Relaxed structures from a DFT study of interstitial W at the 90° Shockley partial in Si (Fd-3m)

They can include metastable forms and reference structures, such as a clean host or a free molecule. Learned potentials proposed many of the starting structures, and made any amorphous part.

The defect in the dipole's cell (Si576W, charge +1, net moment 1 μB), relaxed in r2SCAN:
577
Lattice="18.8602 -18.9094 0.0129 21.0645 18.9094 -0.0214 0 0 15.3992" pbc="T T T"
Si 19.641 -16.149 0.018
Si 21.829 -15.348 0.02
Si 15.071 -12.994 0.014
Si 21.737 -12.991 0.015
Si 17.293 -12.201 0.017
Si 23.922 -12.162 0.014
Si 10.549 -9.865 0.016
Si 17.261 -9.836 0.013
Si 23.897 -9.821 0.011
Si 19.487 -9.051 0.013
Si 19.512 -6.691 0.014
Si 26.123 -6.702 0.014
Si 8.26 -5.884 0.01
Si 15.069 -5.896 0.006
Si 21.737 -5.899 0.016
Si 28.381 -3.582 0.037
Si 15.168 -3.529 0.005
Si 21.853 -3.541 0.008
Si 3.683 -2.757 0.02
Si 17.441 -2.755 0.006
Si 24.09 -2.75 0.001
Si 17.736 -0.405 0.015
Si 1.084 0.398 0.029
Si 19.974 0.399 -0.004
Si 20.258 2.748 0.007
Si 34.017 2.709 0.013
Si 7.338 2.789 0.002
Si 13.744 2.893 0.019
Si 29.329 3.43 0.046
Si 22.508 3.545 0.007
Si 15.954 3.602 0.009
Si 36.227 3.551 0.003
Si 29.362 5.829 0.021
Si 16.018 5.936 0.012
Si 22.617 5.903 0.004
Si 31.609 6.643 -0.002
Si 18.227 6.71 0.003
Si 24.862 6.678 0.007
Si 24.894 9.045 0.003
Si 11.64 9.055 -0.004
Si 18.251 9.056 0.004
Si 13.847 9.807 0.022
Si 20.459 9.849 -0.002
Si 27.129 9.827 0.014
Si 20.429 12.205 -0.003
Si 27.104 12.203 0.001
Si 22.636 12.996 -0.005
Si 22.541 15.354 -0.008
Si 18.11 16.138 -0.014
Si 28.33 -5.919 0.052
Si 30.591 -2.862 0.137
Si 3.349 -0.398 0.081
Si 7.629 0.427 0.072
Si 13.846 12.143 0.105
Si 13.348 0.612 0.264
Si 31.138 -0.614 0.661
Si 11.134 0.616 1.255
Si 33.342 -0.603 1.658
Si 11.72 -3.424 1.806
Si 10.577 2.867 1.761
Si 16.325 -16.144 1.941
Si 18.526 -15.343 1.944
Si 18.423 -12.987 1.939
Si 25.022 -12.96 1.925
Si 13.897 -12.254 1.938
Si 20.63 -12.197 1.938
Si 13.893 -9.862 1.93
Si 20.596 -9.842 1.935
Si 27.184 -9.822 1.912
Si 16.132 -9.062 1.94
Si 29.401 -9.098 1.93
Si 9.432 -9.042 1.942
Si 22.804 -9.042 1.937
Si 29.394 -6.779 1.948
Si 16.164 -6.686 1.943
Si 22.828 -6.692 1.936
Si 9.436 -6.637 1.93
Si 18.41 -5.906 1.941
Si 25.041 -5.907 1.933
Si 11.687 -5.823 1.869
Si 25.138 -3.556 1.929
Si 4.836 -3.535 1.948
Si 18.518 -3.543 1.941
Si 33.751 -2.893 1.922
Si 14.057 -2.701 1.909
Si 20.769 -2.75 1.931
Si 21.039 -0.398 1.917
Si 27.606 -0.425 1.889
Si 23.307 0.394 1.871
Si 37.71 0.405 1.912
Si 23.618 2.742 1.92
Si 4.075 2.76 1.934
Si 16.966 2.756 1.94
Si 32.733 3.387 1.929
Si 19.192 3.547 1.934
Si 25.911 3.494 1.918
Si 6.226 3.607 1.906
Si 12.711 3.728 1.924
Si 32.721 5.802 1.92
Si 19.298 5.902 1.93
Si 25.988 5.87 1.922
Si 12.734 6.035 1.935
Si 14.949 6.735 1.935
Si 21.522 6.698 1.928
Si 8.34 6.765 1.865
Si 28.268 9.028 1.937
Si 14.958 9.063 1.948
Si 21.557 9.057 1.927
Si 17.156 9.848 1.928
Si 23.782 9.846 1.926
Si 17.12 12.19 1.926
Si 23.759 12.21 1.923
Si 19.313 12.991 1.919
Si 25.982 13.008 1.926
Si 19.215 15.341 1.912
Si 21.4 16.145 1.914
Si 21.081 18.503 1.924
Si 31.579 -6.001 2.036
Si 27.353 -2.781 1.961
Si 7.059 -2.706 1.956
Si 14.528 -0.372 2.011
Si 4.48 0.414 2.001
Si 16.746 0.402 1.963
Si 30.385 2.644 2.028
Si 28.25 6.628 1.959
Si 31.576 -3.679 2.078
Si 6.793 -0.34 2.107
Si 29.805 0.338 2.319
Si 11.233 -0.341 3.463
Si 34.252 0.339 3.676
Si 9.467 3.682 3.696
Si 26.086 -9.07 3.842
Si 12.776 -9.031 3.847
Si 12.791 -6.631 3.825
Si 24.073 -2.756 3.849
Si 10.66 -2.649 3.754
Si 24.291 -0.402 3.826
Si 36.566 -0.414 3.782
Si 1.104 0.406 3.844
Si 26.508 0.374 3.779
Si 33.987 2.705 3.826
Si 13.684 2.783 3.83
Si 22.522 3.542 3.846
Si 36.211 3.533 3.834
Si 22.629 5.905 3.848
Si 9.448 6.007 3.766
Si 24.876 6.684 3.844
Si 18.239 9.038 3.85
Si 24.911 9.06 3.845
Si 20.415 12.194 3.845
Si 27.149 12.251 3.846
Si 22.622 12.986 3.844
Si 22.522 15.342 3.838
Si 18.112 16.149 3.834
Si 19.647 -16.145 3.868
Si 21.833 -15.342 3.87
Si 15.064 -13.01 3.858
Si 21.733 -12.992 3.863
Si 17.288 -12.213 3.861
Si 23.925 -12.195 3.859
Si 10.548 -9.871 3.863
Si 23.888 -9.852 3.858
Si 17.262 -9.848 3.86
Si 19.487 -9.06 3.859
Si 19.519 -6.7 3.859
Si 26.086 -6.743 3.854
Si 28.299 -6.037 3.864
Si 15.052 -5.869 3.865
Si 21.743 -5.903 3.86
Si 8.324 -5.804 3.864
Si 28.331 -3.731 3.86
Si 34.821 -3.607 3.874
Si 15.128 -3.493 3.871
Si 21.847 -3.549 3.853
Si 8.312 -3.389 3.854
Si 3.657 -2.766 3.863
Si 17.422 -2.743 3.868
Si 3.336 -0.406 3.869
Si 17.72 -0.393 3.924
Si 13.429 0.426 3.903
Si 19.99 0.398 3.875
Si 20.271 2.749 3.856
Si 26.984 2.701 3.877
Si 7.294 2.893 3.858
Si 15.9 3.555 3.859
Si 29.357 5.82 3.914
Si 15.992 5.908 3.861
Si 31.608 6.634 3.853
Si 18.208 6.688 3.853
Si 11.64 6.772 3.855
Si 11.636 9.092 3.862
Si 13.854 9.812 3.877
Si 20.447 9.839 3.851
Si 27.151 9.858 3.854
Si 13.85 12.133 3.903
Si 16.023 12.961 3.859
Si 30.462 -2.862 4.013
Si 29.323 3.42 3.977
Si 7.704 0.603 4.124
Si 29.906 -0.614 4.529
Si 9.907 0.607 5.125
Si 27.693 -0.609 5.522
Si 10.444 2.852 5.629
Si 11.71 -3.435 5.739
Si 33.414 -0.427 5.711
Si 37.699 0.398 5.701
Si 8.355 6.747 5.716
Si 21.104 18.511 5.74
Si 16.301 -16.153 5.784
Si 18.509 -15.355 5.791
Si 18.413 -12.997 5.79
Si 25.022 -12.945 5.797
Si 13.94 -12.206 5.783
Si 20.622 -12.207 5.789
Si 20.586 -9.852 5.787
Si 13.914 -9.83 5.77
Si 27.192 -9.83 5.761
Si 22.794 -9.059 5.782
Si 29.396 -9.065 5.799
Si 9.43 -9.048 5.789
Si 16.15 -9.047 5.782
Si 16.177 -6.68 5.778
Si 22.815 -6.713 5.785
Si 29.389 -6.743 5.809
Si 9.434 -6.647 5.786
Si 31.586 -5.989 5.811
Si 18.421 -5.904 5.781
Si 25.027 -5.941 5.779
Si 11.681 -5.832 5.764
Si 4.82 -3.552 5.779
Si 25.087 -3.606 5.779
Si 18.533 -3.546 5.781
Si 27.294 -2.891 5.758
Si 33.709 -2.788 5.778
Si 7.029 -2.709 5.77
Si 14.018 -2.696 5.819
Si 20.783 -2.749 5.781
Si 21.061 -0.4 5.792
Si 4.319 0.408 5.821
Si 16.586 0.407 5.846
Si 23.299 0.406 5.773
Si 16.954 2.749 5.784
Si 4.079 2.772 5.783
Si 23.599 2.755 5.781
Si 19.188 3.54 5.777
Si 25.873 3.528 5.781
Si 32.858 3.508 5.784
Si 6.235 3.63 5.801
Si 12.657 3.585 5.757
Si 12.701 5.931 5.766
Si 19.296 5.899 5.777
Si 25.973 5.894 5.78
Si 32.784 5.881 5.773
Si 14.913 6.696 5.788
Si 21.523 6.689 5.773
Si 28.229 6.662 5.809
Si 14.939 9.038 5.799
Si 21.557 9.049 5.773
Si 28.259 9.048 5.786
Si 17.147 9.815 5.776
Si 23.782 9.834 5.772
Si 17.128 12.155 5.765
Si 23.753 12.199 5.766
Si 19.311 12.99 5.769
Si 25.974 12.993 5.769
Si 19.22 15.347 5.761
Si 21.408 16.148 5.764
Si 31.584 -3.671 5.881
Si 6.527 -0.374 5.883
Si 14.264 -0.334 5.948
Si 30.634 2.678 5.886
Si 31.229 0.37 6.177
Si 9.813 -0.374 7.309
Si 26.773 0.334 7.538
Si 10.409 -2.682 7.596
Si 24.45 -0.406 7.64
Si 34.522 0.375 7.597
Si 9.464 3.676 7.589
Si 9.44 5.999 7.644
Si 19.641 -16.148 7.717
Si 21.829 -15.347 7.719
Si 15.072 -12.994 7.713
Si 21.738 -12.989 7.714
Si 17.293 -12.201 7.716
Si 23.923 -12.161 7.713
Si 10.549 -9.865 7.716
Si 17.261 -9.836 7.713
Si 23.899 -9.819 7.709
Si 12.785 -9.052 7.697
Si 19.487 -9.051 7.712
Si 26.107 -9.037 7.687
Si 12.814 -6.667 7.675
Si 19.513 -6.691 7.711
Si 26.134 -6.699 7.7
Si 8.26 -5.884 7.709
Si 15.069 -5.896 7.706
Si 21.738 -5.898 7.704
Si 28.344 -5.912 7.728
Si 28.385 -3.577 7.712
Si 34.818 -3.629 7.675
Si 8.186 -3.51 7.698
Si 15.168 -3.53 7.705
Si 21.855 -3.54 7.711
Si 3.683 -2.756 7.718
Si 17.441 -2.755 7.705
Si 24.091 -2.747 7.702
Si 17.736 -0.406 7.713
Si 36.73 -0.407 7.659
Si 1.084 0.399 7.727
Si 19.974 0.4 7.694
Si 20.259 2.749 7.706
Si 27.024 2.694 7.667
Si 34.018 2.709 7.71
Si 7.339 2.791 7.702
Si 13.744 2.893 7.717
Si 29.333 3.429 7.744
Si 22.508 3.545 7.705
Si 15.953 3.602 7.706
Si 36.227 3.551 7.702
Si 29.363 5.828 7.721
Si 16.018 5.937 7.708
Si 22.618 5.903 7.703
Si 31.61 6.643 7.698
Si 11.643 6.742 7.688
Si 18.227 6.71 7.703
Si 24.862 6.678 7.706
Si 24.894 9.045 7.702
Si 11.636 9.066 7.698
Si 18.251 9.057 7.705
Si 13.844 9.815 7.732
Si 20.459 9.85 7.698
Si 27.129 9.827 7.713
Si 13.852 12.156 7.69
Si 20.428 12.205 7.692
Si 27.104 12.203 7.7
Si 16.045 12.95 7.687
Si 22.636 12.996 7.692
Si 22.541 15.355 7.689
Si 18.114 16.139 7.685
Si 30.595 -2.86 7.84
Si 3.35 -0.397 7.78
Si 7.63 0.428 7.771
Si 13.347 0.612 7.963
Si 31.14 -0.621 8.362
Si 11.134 0.615 8.955
Si 33.35 -0.611 9.353
Si 11.72 -3.424 9.506
Si 10.577 2.867 9.46
Si 16.326 -16.143 9.639
Si 18.527 -15.343 9.643
Si 18.423 -12.987 9.638
Si 25.023 -12.959 9.624
Si 13.898 -12.254 9.637
Si 20.63 -12.197 9.637
Si 13.893 -9.862 9.63
Si 20.596 -9.841 9.634
Si 27.187 -9.818 9.608
Si 16.132 -9.062 9.639
Si 29.408 -9.097 9.646
Si 9.431 -9.042 9.642
Si 22.805 -9.041 9.634
Si 29.372 -6.777 9.645
Si 16.165 -6.686 9.642
Si 22.819 -6.691 9.627
Si 9.435 -6.637 9.63
Si 18.411 -5.906 9.638
Si 25.029 -5.894 9.601
Si 11.687 -5.824 9.569
Si 4.836 -3.535 9.647
Si 18.517 -3.542 9.641
Si 25.148 -3.548 9.632
Si 33.779 -2.896 9.628
Si 27.374 -2.785 9.642
Si 14.057 -2.701 9.608
Si 20.769 -2.75 9.631
Si 21.041 -0.398 9.612
Si 27.608 -0.425 9.585
Si 23.311 0.393 9.561
Si 37.714 0.407 9.611
Si 23.619 2.741 9.618
Si 4.075 2.761 9.633
Si 16.967 2.755 9.637
Si 32.736 3.386 9.627
Si 19.192 3.547 9.633
Si 25.913 3.49 9.615
Si 6.227 3.608 9.606
Si 12.712 3.727 9.622
Si 32.721 5.802 9.619
Si 19.298 5.901 9.629
Si 25.988 5.867 9.621
Si 12.736 6.034 9.631
Si 14.951 6.731 9.633
Si 21.522 6.698 9.627
Si 8.342 6.767 9.565
Si 28.268 9.028 9.637
Si 14.961 9.059 9.646
Si 21.558 9.057 9.626
Si 17.157 9.847 9.631
Si 23.782 9.846 9.625
Si 17.13 12.19 9.626
Si 23.758 12.211 9.622
Si 19.321 12.991 9.618
Si 25.981 13.008 9.625
Si 19.221 15.341 9.609
Si 21.405 16.146 9.612
Si 21.084 18.504 9.624
Si 31.662 -6.073 9.673
Si 7.059 -2.706 9.656
Si 14.528 -0.373 9.71
Si 4.48 0.415 9.7
Si 16.746 0.401 9.661
Si 30.389 2.643 9.728
Si 28.25 6.628 9.658
Si 31.581 -3.604 9.801
Si 6.792 -0.34 9.806
Si 29.805 0.334 10.021
Si 11.233 -0.342 11.162
Si 34.255 0.334 11.372
Si 9.467 3.68 11.396
Si 26.091 -9.078 11.543
Si 12.776 -9.031 11.546
Si 12.791 -6.631 11.524
Si 28.342 -3.734 11.545
Si 24.075 -2.756 11.549
Si 10.659 -2.649 11.454
Si 24.282 -0.402 11.522
Si 36.572 -0.412 11.482
Si 1.105 0.406 11.544
Si 26.498 0.372 11.472
Si 33.987 2.702 11.524
Si 13.685 2.782 11.528
Si 22.522 3.541 11.544
Si 36.212 3.532 11.534
Si 22.629 5.905 11.547
Si 9.447 6.004 11.466
Si 24.876 6.683 11.543
Si 18.242 9.036 11.55
Si 24.911 9.06 11.544
Si 20.419 12.194 11.546
Si 27.148 12.251 11.546
Si 22.625 12.986 11.544
Si 22.523 15.342 11.539
Si 18.13 16.154 11.534
Si 19.648 -16.144 11.568
Si 21.834 -15.341 11.57
Si 15.064 -13.011 11.557
Si 21.733 -12.991 11.563
Si 17.288 -12.213 11.561
Si 23.926 -12.195 11.559
Si 10.547 -9.871 11.562
Si 23.884 -9.851 11.557
Si 17.261 -9.848 11.559
Si 19.487 -9.06 11.559
Si 19.518 -6.7 11.558
Si 25.992 -6.746 11.551
Si 28.201 -6.106 11.588
Si 15.053 -5.869 11.564
Si 21.742 -5.902 11.557
Si 8.323 -5.804 11.563
W 30.505 -5.23 11.607
Si 34.843 -3.601 11.575
Si 15.127 -3.492 11.57
Si 21.848 -3.548 11.552
Si 8.311 -3.389 11.554
Si 3.658 -2.766 11.563
Si 17.42 -2.742 11.567
Si 3.336 -0.406 11.569
Si 17.721 -0.393 11.622
Si 13.43 0.424 11.602
Si 19.992 0.398 11.572
Si 20.271 2.749 11.555
Si 26.983 2.698 11.576
Si 7.293 2.891 11.557
Si 15.902 3.552 11.557
Si 29.357 5.82 11.613
Si 15.995 5.903 11.559
Si 31.608 6.634 11.553
Si 18.21 6.686 11.552
Si 11.642 6.759 11.555
Si 11.639 9.075 11.563
Si 13.853 9.782 11.578
Si 20.449 9.839 11.551
Si 27.151 9.859 11.554
Si 13.908 12.095 11.611
Si 16.051 12.975 11.561
Si 30.545 -2.727 11.694
Si 29.322 3.418 11.674
Si 7.703 0.601 11.823
Si 29.832 -0.555 12.273
Si 9.906 0.606 12.824
Si 27.641 -0.608 13.245
Si 10.444 2.85 13.329
Si 11.71 -3.435 13.439
Si 33.416 -0.43 13.408
Si 37.7 0.398 13.403
Si 8.354 6.745 13.416
Si 21.106 18.511 13.441
Si 16.301 -16.153 13.485
Si 18.509 -15.355 13.491
Si 18.412 -12.997 13.49
Si 25.02 -12.946 13.498
Si 13.94 -12.207 13.482
Si 20.621 -12.208 13.489
Si 20.584 -9.853 13.487
Si 13.914 -9.831 13.47
Si 27.195 -9.83 13.466
Si 22.793 -9.061 13.484
Si 29.406 -9.082 13.492
Si 9.43 -9.048 13.489
Si 16.15 -9.048 13.482
Si 29.344 -6.767 13.538
Si 16.178 -6.68 13.478
Si 22.799 -6.715 13.489
Si 9.434 -6.647 13.485
Si 18.423 -5.904 13.482
Si 25.005 -5.933 13.507
Si 11.681 -5.832 13.463
Si 4.82 -3.552 13.479
Si 25.095 -3.602 13.475
Si 18.531 -3.546 13.48
Si 27.316 -2.909 13.466
Si 33.73 -2.786 13.467
Si 7.029 -2.709 13.47
Si 14.017 -2.695 13.519
Si 20.781 -2.749 13.479
Si 21.059 -0.4 13.491
Si 4.319 0.408 13.521
Si 16.587 0.407 13.546
Si 23.295 0.406 13.473
Si 16.954 2.749 13.485
Si 4.078 2.772 13.483
Si 23.597 2.755 13.48
Si 19.189 3.539 13.477
Si 25.871 3.528 13.48
Si 32.86 3.507 13.483
Si 6.235 3.629 13.501
Si 12.658 3.58 13.456
Si 12.704 5.924 13.467
Si 19.296 5.898 13.477
Si 25.972 5.894 13.478
Si 32.783 5.881 13.473
Si 14.918 6.686 13.487
Si 21.524 6.688 13.473
Si 28.229 6.662 13.508
Si 14.944 9.024 13.5
Si 21.558 9.049 13.473
Si 28.259 9.048 13.486
Si 17.148 9.814 13.474
Si 23.783 9.834 13.471
Si 17.135 12.156 13.47
Si 23.753 12.199 13.467
Si 19.317 12.989 13.471
Si 25.974 12.993 13.469
Si 19.224 15.346 13.465
Si 21.41 16.149 13.466
Si 31.64 -6.048 13.589
Si 31.605 -3.654 13.576
Si 6.527 -0.375 13.583
Si 14.264 -0.334 13.647
Si 30.633 2.683 13.587
Si 31.234 0.374 13.886
Si 9.814 -0.374 15.009
Si 10.409 -2.682 15.296
Si 24.434 -0.406 15.348
Si 26.746 0.34 15.257
Si 34.517 0.375 15.297
Si 9.463 3.674 15.288
Si 9.439 5.996 15.343
Si 12.785 -9.052 15.397
Si 26.105 -9.04 15.39
Si 12.814 -6.667 15.375
Si 34.813 -3.628 15.379
Si 8.186 -3.51 15.398
Si 36.726 -0.407 15.359
Si 27.019 2.698 15.368
Si 11.644 6.734 15.386
Si 16.035 12.949 15.38
